Computed properties of Ba2SrRuS6 (I4/m)

Ba2SrRuS6 was built from Ba2SrRuO6 (I4/m; itself a constructed crystal) by replacing O by S.

Method
The DFT code relaxed the cell in PBEsol, with the DFT code's soft PAW datasets, plane waves to 420 eV, Gaussian smearing of 0.1 eV. A copy was also relaxed with the machine-learned potential SevenNet-l3i5 and r2SCAN.

Computing times, on virtual CPUs of a shared AMD EPYC server
Method | k-points | One run
PBEsol | 8×8×8 | 2.4 min on 1 CPU
r2SCAN | 8×8×8 | 1.7 min on 2 CPUs
SevenNet-l3i5 | n/a | under 1 s on 1 CPU
PBEsol+DMFT (w2dynamics) | 6×6×6 | not given
One run is the wall time to compute the 10-atom cell from scratch, at fixed geometry with those k-points, plus any analysis of its bands, orbitals and charges, which differs between methods. DMFT's k-points and times are for primitive cells, which can have fewer atoms, and one run covers its bands and all the iterations of its loop.

A machine-learned potential finds that this structure, once disturbed, distorts and gains at least 44 meV per atom. The formation energy's elemental references include the S8 molecule. The density of states is a broadened average over interpolated bands, and can be 20% or more from the value at the Fermi level itself. The spins were started parallel, and another order may lie lower.

Structure
data_Ba2SrRuS6
_symmetry_space_group_name_H-M 'I4/m'
_symmetry_Int_Tables_number 87
_cell_length_a 6.475
_cell_length_b 6.475
_cell_length_c 11.446
_cell_angle_alpha 90
_cell_angle_beta 90
_cell_angle_gamma 90
loop_
_atom_site_label
_atom_site_fract_x
_atom_site_fract_y
_atom_site_fract_z
S1 0 0 0.2765
S2 0.1445 0.408 0
Sr1 0 0 0
Ru1 0 0 0.5
Ba1 0 0.5 0.25

Properties
Property | Method and value
Formation energy (eV/atom) | PBEsol gives −1.231, SevenNet-l3i5 gives −1.181, r2SCAN gives −1.403
Spin moment per atom (μB) | PBEsol gives 0.05, r2SCAN gives 0.00
Volume per atom (Å³) | PBEsol gives 23.99, SevenNet-l3i5 gives 25.23, r2SCAN gives 24.95
Density of states at E_F (states/eV per atom) | PBEsol gives 0.53, r2SCAN gives 0.36
Highest phonon at Γ (cm⁻¹) | PBEsol gives 354, SevenNet-l3i5 gives 343, r2SCAN gives 373

It has no band gap in PBEsol, and the states at the Fermi level are mainly Ru d and S p. The hybrid HSE06 in a DFT program has no result, as its electronic state failed the program's own checks. Dynamical mean-field theory (PBEsol+DMFT in w2dynamics; U = 4.8 eV and J = 0.62 eV on Ru d; a static U of 3 eV on S p) describes the paramagnet at 600 K. Such results depend on U and J, and some true Mott insulators stay metals. The paramagnet is a Fermi liquid. It has a mass enhancement of 1.3 and no large unscreened d moment.

Stability
At 0 K, PBEsol finds it unstable against strain.